Relaxed point defects in MgSiAl6As8 (P-42m)

Each is one defect in a periodic cell, named by the atoms that it adds and removes. Nearby atoms may have rearranged, and its site needn't be the most stable one. Unless it was free, the lattice is the bulk crystal's, which may come from another functional.

One interstitial Si atom (Al72As96Mg12Si13, charge +1, atomic moments summing to 0.4 μB), loosely relaxed in r2SCAN:
193
Lattice="11.446 0 0 0 11.446 0 0 0 33.7053" pbc="T T T"
As 1.5 1.503 1.362
As 7.23 1.535 1.389
As 4.189 4.188 1.405
As 9.877 4.217 1.365
As 1.535 7.231 1.391
As 7.238 7.239 1.402
As 4.215 9.88 1.368
As 9.886 9.887 1.398
Al 5.733 2.883 2.794
Al 11.34 2.876 2.764
Al 2.883 5.731 2.793
Al 8.557 5.715 2.795
Al 11.405 8.518 2.755
Al 5.712 8.557 2.795
Al 2.881 11.352 2.766
Al 8.511 11.403 2.754
As 4.409 1.325 4.198
As 10.017 1.275 4.17
Si 1.522 1.531 4.176
As 1.324 4.401 4.194
As 7.042 4.404 4.203
As 4.4 7.043 4.203
As 10.118 7.006 4.175
As 1.275 10.03 4.172
As 7.006 10.112 4.176
Mg 8.587 8.584 5.508
Mg 8.571 2.875 5.573
Si 5.766 5.768 5.646
Mg 2.872 8.575 5.571
Si 11.354 11.361 5.629
Si 5.75 0.004 5.66
Mg 3.051 3.046 5.702
Si 0.004 5.744 5.659
As 1.348 1.351 6.942
As 7.104 1.37 7.035
As 10.08 4.373 7.006
As 1.368 7.103 7.031
As 7.125 7.127 7.012
As 10.036 10.038 7.046
As 4.373 10.082 7.004
As 4.468 4.469 7.127
Al 8.578 0.002 8.448
Al 11.442 2.889 8.404
Al 8.595 5.741 8.427
Al 0.002 8.579 8.446
Al 5.739 8.597 8.426
Al 2.888 11.444 8.402
Al 5.771 2.862 8.465
Al 2.861 5.773 8.465
As 4.262 1.471 9.815
As 10.009 1.465 9.811
As 1.469 4.265 9.815
As 7.213 4.28 9.845
As 4.279 7.215 9.845
As 9.992 7.185 9.84
As 1.464 10.012 9.81
As 7.182 9.993 9.841
Al 0.009 0.011 11.209
Al 5.721 0.008 11.212
Al 0.006 5.724 11.212
Al 5.733 5.735 11.216
Al 2.865 2.867 11.273
Al 8.613 2.871 11.275
Al 2.869 8.615 11.275
Al 8.588 8.59 11.282
As 1.426 1.428 12.643
As 7.154 1.432 12.629
As 4.307 4.309 12.634
As 1.429 7.157 12.629
As 7.15 7.151 12.649
As 10.033 10.035 12.637
As 10.042 4.306 12.651
As 4.304 10.044 12.651
Al 8.586 0.006 14.049
Al 5.729 2.868 14.047
Al 2.865 5.732 14.047
Al 2.864 0.012 14.063
Al 0.009 2.865 14.063
Al 8.589 5.725 14.056
Al 0.003 8.589 14.05
Al 5.723 8.592 14.056
As 4.297 1.443 15.454
As 10.014 1.436 15.453
As 1.44 4.299 15.454
As 7.158 4.293 15.453
As 4.29 7.161 15.452
As 10.016 7.161 15.451
As 1.434 10.017 15.452
As 7.159 10.019 15.451
Al -0.001 0.001 16.863
Al 5.725 0.004 16.863
Al 2.865 2.868 16.865
Al 8.585 2.863 16.864
Al 0.001 5.727 16.863
Al 5.723 5.726 16.861
Al 2.86 8.587 16.865
Al 8.586 8.589 16.862
As 1.433 1.435 18.261
As 7.155 1.435 18.266
As 4.293 4.295 18.267
As 10.014 4.294 18.263
As 1.431 7.157 18.266
As 7.156 7.158 18.261
As 4.291 10.016 18.263
As 10.013 10.016 18.266
Al 2.859 0.001 19.671
Al 8.582 0.001 19.674
Al 5.721 2.862 19.674
Al 11.444 2.862 19.671
Al 2.86 5.724 19.674
Al 8.582 5.724 19.672
Al 5.721 8.585 19.671
Al 11.444 8.586 19.674
As 4.3 1.42 21.076
As 10.025 1.42 21.075
As 1.417 4.303 21.075
As 7.141 4.304 21.076
As 4.302 7.144 21.076
As 10.024 7.143 21.076
As 1.417 10.028 21.075
As 7.139 10.026 21.076
Al 2.857 2.86 22.449
Al 8.58 2.86 22.448
Al 2.857 8.584 22.448
Al 8.58 8.582 22.449
Al 5.719 -0.001 22.515
Al 5.72 5.722 22.515
Al 11.442 5.721 22.515
Al 11.442 11.445 22.516
As 1.455 1.457 23.888
As 7.178 1.458 23.887
As 4.26 4.262 23.887
As 9.983 4.261 23.886
As 1.455 7.18 23.887
As 7.178 7.181 23.889
As 4.26 9.985 23.886
As 9.982 9.984 23.888
Al 5.718 2.858 25.291
Al 11.44 2.858 25.291
Al 2.856 5.72 25.292
Al 8.58 5.719 25.292
Al 5.717 8.582 25.292
Al 11.441 8.58 25.292
Al 2.856 11.442 25.291
Al 8.578 11.443 25.291
As 4.352 1.36 26.692
As 10.073 1.362 26.694
As 1.359 4.353 26.692
As 7.084 4.353 26.693
As 4.351 7.086 26.693
As 10.075 7.084 26.694
As 1.36 10.075 26.694
As 7.082 10.077 26.694
Mg 2.851 2.853 28.137
Mg 8.576 2.855 28.146
Si 5.716 5.718 28.055
Si 11.439 5.717 28.058
Mg 2.854 8.578 28.146
Mg 8.578 8.58 28.141
Si 5.715 11.44 28.059
Si 11.44 11.442 28.056
As 1.314 1.315 29.504
As 7.035 1.314 29.505
As 4.391 4.393 29.492
As 10.119 4.395 29.504
As 1.313 7.036 29.505
As 7.037 7.039 29.499
As 4.393 10.12 29.505
As 10.119 10.12 29.499
Al 5.709 2.857 30.875
Al 11.438 2.852 30.883
Al 2.856 5.711 30.875
Al 8.575 5.716 30.879
Al 5.715 8.577 30.879
Al 11.435 8.578 30.879
Al 2.85 11.439 30.883
Al 8.577 11.436 30.879
As 4.185 1.521 32.277
As 9.905 1.522 32.278
As 1.52 4.186 32.278
As 7.231 4.191 32.266
As 4.19 7.233 32.267
As 9.908 7.243 32.273
As 1.52 9.906 32.279
As 7.242 9.909 32.274
Mg 5.72 -0.001 33.668
Si 2.865 2.865 33.679
Si 8.56 2.858 33.665
Mg 5.714 5.715 33.684
Mg 11.445 5.722 33.668
Si 2.857 8.562 33.666
Si 8.563 8.564 33.674
Mg 11.398 11.4 33.668

As in place of one Mg atom (Al72As97Mg11Si12, charge +3), loosely relaxed in r2SCAN:
192
Lattice="11.446 0 0 0 11.446 0 0 0 33.7053" pbc="T T T"
As 1.532 1.533 1.376
As 7.24 1.523 1.404
As 4.191 4.19 1.378
As 9.927 4.2 1.403
As 1.521 7.239 1.404
As 7.26 7.261 1.426
As 4.201 9.928 1.403
As 9.906 9.907 1.425
Al 2.803 11.428 2.749
Al 8.575 0.006 2.779
Al 11.429 2.805 2.751
Al 5.739 2.918 2.753
Al 2.918 5.739 2.751
Al 8.593 5.717 2.78
Al 0.005 8.575 2.779
Al 5.716 8.592 2.78
As 4.384 1.335 4.211
As 10.108 1.334 4.175
As 1.337 4.385 4.213
As 7.061 4.389 4.175
As 10.189 6.979 4.178
As 4.388 7.061 4.175
As 1.334 10.107 4.175
As 6.978 10.19 4.176
Si 0.003 0.002 5.548
Mg 8.584 2.86 5.548
Si 5.718 5.718 5.549
Mg 2.86 8.584 5.548
Mg 8.583 8.584 5.513
As 2.863 2.862 5.556
Si 11.442 5.724 5.731
Si 5.725 11.444 5.73
As 1.395 1.396 7.006
As 7.112 1.368 7.022
As 4.328 4.328 7.011
As 10.057 4.352 7.022
As 1.368 7.11 7.021
As 7.055 7.053 6.973
As 4.353 10.057 7.021
As 10.113 10.112 6.972
Al 8.568 5.74 8.421
Al 5.74 8.567 8.419
Al 11.429 8.602 8.42
Al 8.602 11.428 8.42
Al 5.74 2.785 8.46
Al 11.429 2.935 8.46
Al 2.786 5.739 8.46
Al 2.935 11.429 8.458
As 10.012 1.446 9.795
As 7.156 4.277 9.794
As 4.278 7.156 9.794
As 9.975 7.195 9.807
As 1.446 10.011 9.795
As 7.194 9.974 9.807
As 4.264 1.456 9.858
As 1.457 4.264 9.859
Al 0.004 0.003 11.227
Al 8.583 2.861 11.246
Al 5.719 5.719 11.228
Al 11.425 5.742 11.222
Al 2.862 8.583 11.246
Al 5.743 11.426 11.222
Al 2.861 2.86 11.311
Al 8.584 8.584 11.281
As 1.418 1.417 12.646
As 7.158 1.42 12.62
As 4.304 4.304 12.646
As 10.01 4.302 12.618
As 7.143 7.142 12.633
As 1.419 7.158 12.619
As 4.303 10.01 12.618
As 10.026 10.025 12.633
Al 8.588 0 14.057
Al 5.731 2.856 14.055
Al 11.437 2.865 14.055
Al 2.857 5.731 14.055
Al 8.58 5.72 14.057
Al 0.001 8.587 14.057
Al 5.721 8.58 14.057
Al 2.866 11.436 14.054
As 4.294 1.427 15.44
As 10.012 1.434 15.448
As 1.428 4.295 15.44
As 7.156 4.287 15.448
As 4.287 7.156 15.448
As 10.013 7.154 15.443
As 1.435 10.012 15.448
As 7.155 10.013 15.443
Al 0.001 0.001 16.864
Al 2.861 2.861 16.857
Al 8.584 2.86 16.869
Al 5.721 5.721 16.864
Al 11.444 5.724 16.865
Al 2.861 8.584 16.869
Al 8.584 8.583 16.862
Al 5.724 11.444 16.865
As 1.433 1.434 18.258
As 7.154 1.431 18.262
As 4.288 4.288 18.258
As 10.013 4.291 18.262
As 1.431 7.154 18.262
As 7.154 7.154 18.259
As 4.291 10.013 18.262
As 10.013 10.013 18.258
Al 2.861 0 19.673
Al 0 2.861 19.673
Al 5.721 2.861 19.673
Al 2.86 5.721 19.673
Al 8.583 5.723 19.673
Al 5.723 8.583 19.673
Al 11.444 8.585 19.673
Al 8.585 11.445 19.673
As 4.301 1.42 21.076
As 10.026 1.419 21.075
As 1.419 4.302 21.076
As 7.141 4.303 21.075
As 4.302 7.141 21.075
As 10.025 7.142 21.075
As 1.418 10.027 21.074
As 7.142 10.026 21.075
Al 8.583 2.861 22.449
Al 2.86 8.584 22.448
Al 8.583 8.584 22.449
Al -0.001 -0.001 22.516
Al 5.722 0 22.514
Al 2.86 2.861 22.45
Al -0.001 5.722 22.514
Al 5.722 5.722 22.515
As 1.458 1.459 23.89
As 7.18 1.459 23.889
As 4.262 4.263 23.89
As 9.986 4.263 23.889
As 1.458 7.181 23.889
As 7.181 7.182 23.89
As 4.262 9.987 23.889
As 9.985 9.986 23.89
Al 2.86 0 25.293
Al 8.582 -0.001 25.291
Al 0 2.861 25.292
Al 5.721 2.861 25.292
Al 2.86 5.721 25.293
Al 8.584 5.722 25.291
Al 5.721 8.585 25.291
Al 11.445 8.583 25.291
As 4.355 1.367 26.701
As 10.078 1.365 26.697
As 1.366 4.355 26.702
As 7.088 4.357 26.697
As 4.356 7.089 26.697
As 10.08 7.087 26.699
As 1.364 10.079 26.697
As 7.086 10.081 26.699
Si 5.721 0.001 28.06
Mg 8.583 2.861 28.141
Si -0.001 5.722 28.059
Si 5.724 5.725 28.055
Mg 2.86 8.584 28.142
Mg 8.583 8.584 28.142
Si 11.443 11.444 28.055
Mg 2.86 2.861 28.152
As 1.315 1.316 29.511
As 7.044 1.321 29.51
As 4.406 4.406 29.51
As 10.122 4.402 29.51
As 1.32 7.045 29.51
As 7.043 7.044 29.507
As 4.401 10.123 29.51
As 10.124 10.125 29.507
Al 5.729 2.867 30.879
Al 11.438 2.856 30.879
Al 2.866 5.73 30.879
Al 8.584 5.726 30.879
Al 5.725 8.585 30.879
Al 11.442 8.583 30.879
Al 2.855 11.438 30.879
Al 8.582 11.442 30.88
As 4.196 1.525 32.27
As 9.913 1.519 32.291
As 1.525 4.197 32.27
As 7.253 4.203 32.29
As 4.202 7.255 32.291
As 9.914 7.254 32.285
As 1.519 9.913 32.291
As 7.253 9.914 32.286
Si 2.861 2.862 33.647
Mg 5.723 0 33.656
Si 8.583 2.861 33.678
Mg 5.74 5.74 33.678
Mg 11.444 5.722 33.656
Si 2.86 8.584 33.679
Si 8.583 8.584 33.683
Mg 11.428 11.428 33.68

As in place of one Mg atom (Al72As97Mg11Si12, charge +1), relaxed in r2SCAN:
192
Lattice="11.446 0 0 0 11.446 0 0 0 33.7053" pbc="T T T"
As 1.523 1.524 1.383
As 7.237 1.539 1.409
As 4.197 4.198 1.382
As 9.929 4.184 1.409
As 1.538 7.238 1.409
As 7.259 7.26 1.421
As 4.183 9.931 1.41
As 9.908 9.909 1.422
Al 8.569 0.009 2.784
Al 11.436 2.809 2.782
Al 5.73 2.914 2.782
Al 2.913 5.732 2.782
Al 8.598 5.714 2.784
Al 0.008 8.569 2.784
Al 5.713 8.599 2.784
Al 2.809 11.438 2.783
As 4.393 1.33 4.165
As 10.107 1.309 4.186
As 1.328 4.394 4.162
As 7.061 4.411 4.185
As 10.162 7.005 4.173
As 4.412 7.061 4.186
As 1.309 10.107 4.185
As 7.005 10.163 4.172
Mg 8.583 2.86 5.542
Mg 2.86 8.584 5.541
Mg 8.583 8.584 5.488
As 2.859 2.861 5.611
Si 5.773 5.772 5.604
Si 11.395 11.395 5.605
Si 5.715 0.005 5.669
Si 0.005 5.716 5.668
As 1.281 1.28 7.016
As 7.091 1.37 7.005
As 4.44 4.439 7.013
As 10.076 4.351 7.005
As 1.37 7.091 7.005
As 7.121 7.121 6.991
As 10.046 10.046 6.991
As 4.351 10.075 7.005
Al 5.74 2.852 8.422
Al 11.426 2.868 8.421
Al 2.852 5.739 8.421
Al 8.588 5.735 8.409
Al 5.735 8.587 8.409
Al 11.431 8.578 8.41
Al 2.869 11.426 8.422
Al 8.579 11.431 8.409
As 9.982 1.447 9.807
As 4.256 1.465 9.802
As 1.465 4.255 9.802
As 7.185 4.272 9.808
As 4.272 7.184 9.808
As 9.987 7.179 9.818
As 1.448 9.982 9.808
As 7.18 9.987 9.818
Al 5.72 0.001 11.195
Al 0.001 5.719 11.195
Al 5.724 5.723 11.2
Al 11.443 11.443 11.2
Al 2.86 2.86 11.265
Al 8.583 2.859 11.257
Al 2.86 8.583 11.257
Al 8.583 8.583 11.265
As 1.419 1.418 12.627
As 7.14 1.422 12.624
As 4.302 4.302 12.626
As 10.027 4.299 12.623
As 1.422 7.139 12.624
As 7.142 7.142 12.63
As 4.299 10.026 12.623
As 10.024 10.024 12.63
Al 8.582 0 14.042
Al -0.001 2.86 14.044
Al 5.722 2.861 14.044
Al 2.862 5.722 14.044
Al 8.586 5.72 14.042
Al 0.001 8.582 14.042
Al 5.72 8.585 14.042
Al 2.861 11.444 14.044
As 4.29 1.431 15.444
As 10.012 1.432 15.442
As 1.432 4.29 15.444
As 7.156 4.289 15.443
As 4.289 7.156 15.443
As 10.014 7.154 15.442
As 1.432 10.011 15.442
As 7.154 10.013 15.441
Al 2.861 2.861 16.858
Al 8.584 2.861 16.858
Al -0.001 5.722 16.858
Al 5.723 5.723 16.856
Al 2.861 8.584 16.858
Al 8.584 8.584 16.855
Al 5.722 11.445 16.858
Al 11.444 11.444 16.856
As 1.431 1.431 18.258
As 7.155 1.432 18.26
As 4.291 4.291 18.259
As 10.013 4.29 18.26
As 1.432 7.155 18.26
As 7.155 7.155 18.259
As 4.29 10.013 18.26
As 10.012 10.012 18.259
Al 2.861 0 19.671
Al 8.584 -0.001 19.67
Al -0.001 2.861 19.671
Al 5.722 2.861 19.671
Al 2.861 5.722 19.671
Al 8.584 5.723 19.671
Al -0.001 8.584 19.671
Al 5.723 8.584 19.671
As 4.302 1.419 21.076
As 10.025 1.419 21.076
As 1.419 4.302 21.075
As 7.142 4.303 21.076
As 4.303 7.143 21.075
As 10.026 7.142 21.076
As 1.419 10.026 21.076
As 7.142 10.026 21.076
Al -0.001 0 22.517
Al 5.722 0 22.518
Al 2.861 2.861 22.452
Al 8.584 2.861 22.452
Al 0 5.722 22.517
Al 5.723 5.723 22.517
Al 2.861 8.584 22.452
Al 8.584 8.584 22.452
As 1.459 1.459 23.892
As 7.181 1.459 23.892
As 4.264 4.264 23.892
As 9.987 4.264 23.892
As 1.459 7.182 23.892
As 7.181 7.182 23.892
As 4.263 9.987 23.892
As 9.987 9.986 23.892
Al 2.861 0 25.298
Al 8.584 0 25.298
Al 0 2.861 25.299
Al 5.722 2.862 25.298
Al 2.861 5.722 25.298
Al 8.584 5.723 25.298
Al -0.001 8.584 25.298
Al 5.723 8.585 25.298
As 4.355 1.367 26.703
As 10.08 1.365 26.701
As 1.367 4.355 26.703
As 7.088 4.358 26.701
As 4.357 7.088 26.701
As 10.08 7.088 26.702
As 1.365 10.081 26.701
As 7.088 10.081 26.702
Si 5.721 0.001 28.067
Si 0 5.722 28.067
Si 5.724 5.725 28.067
Si 11.444 11.444 28.068
Mg 2.861 2.861 28.159
Mg 8.584 2.861 28.15
Mg 2.861 8.584 28.15
Mg 8.584 8.584 28.152
As 1.318 1.319 29.515
As 7.044 1.321 29.512
As 4.404 4.405 29.515
As 10.124 4.401 29.512
As 1.321 7.044 29.512
As 7.045 7.045 29.515
As 4.4 10.125 29.512
As 10.123 10.123 29.515
Al 5.727 2.865 30.892
Al 11.441 2.859 30.893
Al 2.864 5.727 30.892
Al 8.588 5.725 30.892
Al 5.724 8.588 30.892
Al 11.443 8.58 30.892
Al 2.858 11.442 30.893
Al 8.58 11.444 30.892
As 4.195 1.528 32.28
As 9.913 1.522 32.289
As 1.527 4.195 32.281
As 7.254 4.201 32.289
As 9.919 7.249 32.294
As 4.199 7.256 32.289
As 1.521 9.914 32.289
As 7.248 9.92 32.294
Mg 5.717 0.004 33.69
Si 2.861 2.861 33.675
Si 8.584 2.861 33.69
Mg 0.004 5.718 33.69
Mg 5.738 5.739 33.688
Si 2.86 8.585 33.689
Si 8.584 8.585 33.693
Mg 11.429 11.43 33.688

As in place of one Mg atom (Al72As97Mg11Si12, charge +2, atomic moments summing to 0.5 μB), relaxed in r2SCAN:
192
Lattice="11.446 0 0 0 11.446 0 0 0 33.7053" pbc="T T T"
As 1.527 1.527 1.376
As 7.239 1.529 1.405
As 4.194 4.195 1.375
As 9.929 4.193 1.405
As 1.529 7.239 1.405
As 7.261 7.262 1.422
As 4.193 9.929 1.405
As 9.906 9.907 1.422
Al 8.572 0.006 2.78
Al 11.431 2.804 2.761
Al 5.736 2.918 2.76
Al 2.918 5.736 2.76
Al 8.595 5.716 2.779
Al 0.005 8.572 2.779
Al 5.715 8.595 2.78
Al 2.803 11.432 2.76
As 4.386 1.336 4.186
As 10.107 1.323 4.179
As 1.336 4.386 4.186
As 7.061 4.398 4.179
As 10.175 6.992 4.175
As 4.398 7.061 4.179
As 1.323 10.107 4.179
As 6.992 10.175 4.176
Mg 8.583 2.861 5.545
Mg 2.86 8.584 5.545
Mg 8.583 8.584 5.502
As 2.861 2.861 5.584
Si 5.747 5.747 5.571
Si 11.42 11.421 5.571
Si 5.719 0.002 5.699
Si 0.002 5.72 5.699
As 1.332 1.332 7.017
As 7.1 1.368 7.014
As 4.389 4.389 7.018
As 10.067 4.352 7.014
As 1.369 7.1 7.014
As 7.085 7.085 6.983
As 4.353 10.067 7.014
As 10.082 10.082 6.983
Al 5.742 2.815 8.446
Al 11.425 2.906 8.446
Al 2.815 5.742 8.446
Al 8.577 5.736 8.417
Al 5.736 8.577 8.417
Al 11.431 8.59 8.417
Al 2.906 11.425 8.446
Al 8.591 11.431 8.417
As 9.997 1.446 9.805
As 4.261 1.46 9.834
As 1.46 4.261 9.834
As 7.17 4.275 9.804
As 4.275 7.17 9.804
As 9.98 7.187 9.812
As 1.447 9.997 9.805
As 7.187 9.98 9.813
Al 0.001 0 11.22
Al 5.72 5.72 11.22
Al 11.435 5.733 11.213
Al 5.733 11.434 11.213
Al 2.861 2.86 11.292
Al 8.584 2.861 11.256
Al 2.861 8.583 11.256
Al 8.584 8.583 11.275
As 1.419 1.419 12.64
As 7.149 1.42 12.624
As 4.302 4.302 12.64
As 10.018 4.301 12.624
As 1.42 7.149 12.624
As 7.143 7.143 12.633
As 4.301 10.018 12.624
As 10.024 10.024 12.633
Al 8.586 0 14.053
Al 5.728 2.858 14.053
Al 11.44 2.863 14.053
Al 2.858 5.727 14.053
Al 8.582 5.721 14.053
Al 0.001 8.585 14.054
Al 5.721 8.582 14.054
Al 2.863 11.44 14.053
As 4.292 1.429 15.443
As 10.011 1.434 15.448
As 1.429 4.292 15.443
As 7.156 4.288 15.447
As 4.288 7.156 15.448
As 10.013 7.154 15.443
As 1.434 10.011 15.448
As 7.154 10.013 15.443
Al -0.001 -0.001 16.862
Al 2.861 2.861 16.859
Al 8.584 2.861 16.867
Al 5.722 5.722 16.862
Al 11.444 5.723 16.864
Al 2.861 8.583 16.867
Al 8.584 8.583 16.86
Al 5.723 11.444 16.864
As 1.432 1.432 18.258
As 7.154 1.431 18.261
As 4.289 4.289 18.258
As 10.013 4.29 18.262
As 1.431 7.154 18.261
As 7.155 7.155 18.258
As 4.29 10.013 18.261
As 10.012 10.012 18.258
Al 2.861 0 19.673
Al 0 2.861 19.673
Al 5.721 2.861 19.673
Al 2.861 5.721 19.673
Al 8.583 5.723 19.673
Al 5.723 8.583 19.673
Al 11.445 8.584 19.673
Al 8.584 11.445 19.673
As 4.302 1.419 21.075
As 10.026 1.419 21.075
As 1.419 4.302 21.075
As 7.142 4.302 21.074
As 4.302 7.142 21.075
As 10.025 7.143 21.075
As 1.419 10.026 21.075
As 7.142 10.025 21.075
Al -0.001 -0.001 22.516
Al 5.722 0 22.516
Al 2.861 2.861 22.451
Al 8.584 2.861 22.451
Al -0.001 5.722 22.516
Al 5.723 5.723 22.516
Al 2.861 8.584 22.451
Al 8.584 8.584 22.451
As 1.458 1.458 23.89
As 7.181 1.459 23.89
As 4.263 4.264 23.889
As 9.987 4.263 23.89
As 1.458 7.18 23.89
As 7.181 7.182 23.891
As 4.263 9.987 23.89
As 9.986 9.986 23.89
Al 2.861 0 25.294
Al 8.583 0 25.294
Al 0 2.861 25.295
Al 5.721 2.861 25.294
Al 2.861 5.722 25.295
Al 8.585 5.723 25.294
Al -0.001 8.583 25.293
Al 5.722 8.585 25.294
As 4.354 1.367 26.701
As 10.079 1.365 26.698
As 1.367 4.355 26.701
As 7.088 4.357 26.698
As 4.357 7.088 26.698
As 10.081 7.088 26.699
As 1.364 10.08 26.698
As 7.087 10.082 26.7
Si 5.72 0.001 28.061
Mg 8.584 2.861 28.143
Si 0.001 5.721 28.06
Si 5.724 5.725 28.059
Mg 2.861 8.584 28.143
Mg 8.584 8.584 28.144
Si 11.443 11.444 28.059
Mg 2.861 2.861 28.154
As 1.316 1.317 29.512
As 7.045 1.321 29.509
As 4.405 4.406 29.512
As 10.123 4.402 29.509
As 1.32 7.045 29.509
As 7.044 7.045 29.51
As 4.401 10.123 29.509
As 10.123 10.124 29.51
Al 5.728 2.865 30.881
Al 11.439 2.858 30.882
Al 2.865 5.729 30.882
Al 8.586 5.725 30.883
Al 5.725 8.587 30.883
Al 11.443 8.582 30.882
Al 2.857 11.44 30.882
Al 8.582 11.443 30.882
As 4.195 1.527 32.273
As 9.913 1.521 32.289
As 1.526 4.196 32.273
As 7.254 4.201 32.288
As 4.201 7.255 32.289
As 9.917 7.251 32.287
As 1.521 9.914 32.288
As 7.251 9.917 32.288
Mg 5.72 0.002 33.667
Si 2.86 2.861 33.657
Si 8.584 2.862 33.681
Mg 0.001 5.72 33.667
Mg 5.741 5.741 33.679
Si 2.861 8.585 33.681
Si 8.584 8.584 33.683
Mg 11.427 11.427 33.679

As in place of one Al atom (Al71As97Mg12Si12, charge +2), relaxed in r2SCAN:
192
Lattice="11.446 0 0 0 11.446 0 0 0 33.7053" pbc="T T T"
As 1.533 1.529 1.397
As 7.247 1.534 1.408
As 4.198 4.19 1.407
As 9.913 4.195 1.397
As 1.533 7.264 1.416
As 7.253 7.254 1.408
As 4.192 9.917 1.408
As 9.913 9.907 1.416
Al 2.861 0.004 2.774
Al 0 2.862 2.754
Al 5.723 2.862 2.794
Al 2.877 5.733 2.771
Al 8.585 5.72 2.774
Al -0.001 8.585 2.798
Al 5.723 8.586 2.783
Al 8.569 11.438 2.772
As 4.388 1.317 4.193
As 10.121 1.326 4.153
As 1.323 4.4 4.153
As 7.057 4.408 4.193
As 4.406 7.045 4.184
As 10.109 7.036 4.202
As 1.338 10.133 4.201
As 7.04 10.125 4.185
Mg 8.545 2.791 5.494
Mg 2.9 2.934 5.493
Mg 2.864 8.57 5.531
Mg 8.583 8.6 5.531
Si 0.043 5.729 5.587
Si 5.733 5.732 5.613
Si 5.712 11.439 5.612
Si 11.403 11.439 5.584
As 1.401 1.369 6.967
As 7.064 1.362 6.999
As 4.382 4.36 6.999
As 10.043 4.354 6.969
As 1.357 7.081 7.002
As 7.1 7.092 6.992
As 4.347 10.078 6.993
As 10.089 10.09 7.002
As 0.002 2.863 8.395
Al 5.723 2.861 8.408
Al 2.89 5.738 8.355
Al 0.001 8.585 8.402
Al 5.722 8.583 8.408
Al 8.555 11.43 8.357
Al 8.553 5.75 8.457
Al 2.892 11.42 8.456
As 9.981 1.45 9.837
As 4.278 1.456 9.818
As 1.467 4.275 9.84
As 7.169 4.265 9.817
As 4.257 7.173 9.812
As 9.984 7.197 9.811
As 1.463 9.973 9.813
As 7.188 9.993 9.813
Al 5.715 5.731 11.206
Al 11.388 5.752 11.232
Al 0.057 11.417 11.231
Al 5.732 11.439 11.206
Al 2.878 2.797 11.293
Al 8.568 2.924 11.292
Al 2.874 8.579 11.268
Al 8.573 8.589 11.268
As 7.164 1.416 12.617
As 4.282 4.307 12.615
As 1.43 7.133 12.62
As 7.138 7.147 12.63
As 4.309 10.022 12.628
As 10.017 10.035 12.619
As 1.421 1.411 12.66
As 10.025 4.31 12.659
Al 5.722 2.861 14.042
Al 0 8.584 14.047
Al 8.59 0.003 14.065
Al 0 2.861 14.077
Al 2.858 5.719 14.064
Al 8.571 5.738 14.069
Al 5.723 8.584 14.06
Al 2.876 11.43 14.068
As 4.299 1.433 15.442
As 7.147 4.29 15.441
As 4.289 7.154 15.446
As 10.014 7.164 15.445
As 1.434 10.004 15.445
As 7.158 10.014 15.446
As 10.012 1.433 15.455
As 1.435 4.29 15.454
Al 5.727 0 16.87
Al 2.868 2.861 16.872
Al 8.578 2.862 16.872
Al 0 5.726 16.871
Al 5.72 5.722 16.871
Al 2.861 8.579 16.873
Al 8.586 8.589 16.873
Al 0.001 11.441 16.871
As 1.436 1.429 18.257
As 7.154 1.432 18.265
As 4.292 4.29 18.265
As 10.01 4.293 18.257
As 1.431 7.155 18.265
As 7.155 7.155 18.259
As 4.291 10.014 18.259
As 10.015 10.014 18.266
Al 8.585 0.001 19.683
Al 0.001 2.861 19.676
Al 5.723 2.861 19.685
Al 2.861 5.722 19.683
Al 8.583 5.724 19.682
Al 0 8.585 19.685
Al 5.723 8.584 19.679
Al 2.863 11.445 19.682
As 4.303 1.419 21.078
As 10.028 1.421 21.075
As 1.418 4.301 21.076
As 7.144 4.304 21.079
As 4.303 7.143 21.077
As 10.025 7.142 21.078
As 1.421 10.027 21.078
As 7.143 10.026 21.077
Al 0.001 0.001 22.525
Al 5.723 -0.001 22.526
Al 2.861 2.861 22.459
Al 8.586 2.862 22.459
Al -0.001 5.722 22.525
Al 5.723 5.723 22.525
Al 2.862 8.584 22.459
Al 8.584 8.585 22.46
As 1.459 1.459 23.895
As 7.182 1.459 23.893
As 4.263 4.265 23.893
As 9.987 4.264 23.894
As 1.459 7.181 23.893
As 7.181 7.182 23.894
As 4.264 9.987 23.894
As 9.988 9.988 23.893
Al 2.862 0 25.303
Al 8.585 0 25.302
Al 0 2.862 25.303
Al 5.723 2.862 25.302
Al 2.861 5.723 25.303
Al 8.585 5.723 25.303
Al 0 8.585 25.302
Al 5.723 8.585 25.303
As 4.357 1.366 26.704
As 10.08 1.366 26.704
As 1.365 4.357 26.704
As 7.089 4.357 26.704
As 4.357 7.089 26.703
As 10.08 7.089 26.704
As 1.366 10.081 26.704
As 7.089 10.08 26.704
Si 0 0.001 28.069
Si 5.723 -0.001 28.069
Si 0 5.723 28.069
Si 5.723 5.724 28.068
Mg 2.861 2.862 28.154
Mg 8.585 2.862 28.154
Mg 2.862 8.585 28.154
Mg 8.584 8.584 28.154
As 1.319 1.323 29.517
As 7.045 1.32 29.514
As 4.401 4.404 29.513
As 10.126 4.401 29.517
As 1.322 7.044 29.514
As 7.043 7.045 29.517
As 4.403 10.125 29.517
As 10.124 10.126 29.514
Al 2.86 0.001 30.89
Al 8.584 -0.001 30.891
Al 0 2.862 30.898
Al 5.722 2.862 30.887
Al 2.862 5.725 30.891
Al 8.585 5.723 30.89
Al 0 8.585 30.888
Al 5.723 8.585 30.895
As 4.199 1.527 32.286
As 9.916 1.524 32.294
As 1.53 4.2 32.294
As 7.247 4.197 32.286
As 9.921 7.249 32.288
As 4.194 7.25 32.294
As 1.524 9.921 32.288
As 7.252 9.919 32.294
Mg 5.721 0 33.686
Si 2.867 2.861 33.68
Si 8.578 2.863 33.681
Mg 0.004 5.731 33.689
Mg 5.725 5.724 33.686
Si 2.86 8.591 33.683
Si 8.586 8.579 33.684
Mg 11.442 11.44 33.689
